Relaxed crystal structures

Cu3SbS4 (P-43m), relaxed in r2SCAN:
{"group": "P-43m", "cell": {"a": 5.371}, "sites": [["Cu", "3c", 0, 0.5, 0.5], ["Sb", "1a", 0, 0, 0], ["S", "4e", 0.2636, 0.2636, 0.2636]]}

Cu3SbSe4 (P-43m), relaxed in r2SCAN:
{"group": "P-43m", "cell": {"a": 5.658}, "sites": [["Cu", "3c", 0, 0.5, 0.5], ["Sb", "1a", 0, 0, 0], ["Se", "4e", 0.267, 0.267, 0.267]]}

Cu3PSe4 (P-43m), relaxed in r2SCAN:
{"group": "P-43m", "cell": {"a": 5.474}, "sites": [["Cu", "3c", 0, 0.5, 0.5], ["P", "1a", 0, 0, 0], ["Se", "4e", 0.2454, 0.2454, 0.2454]]}
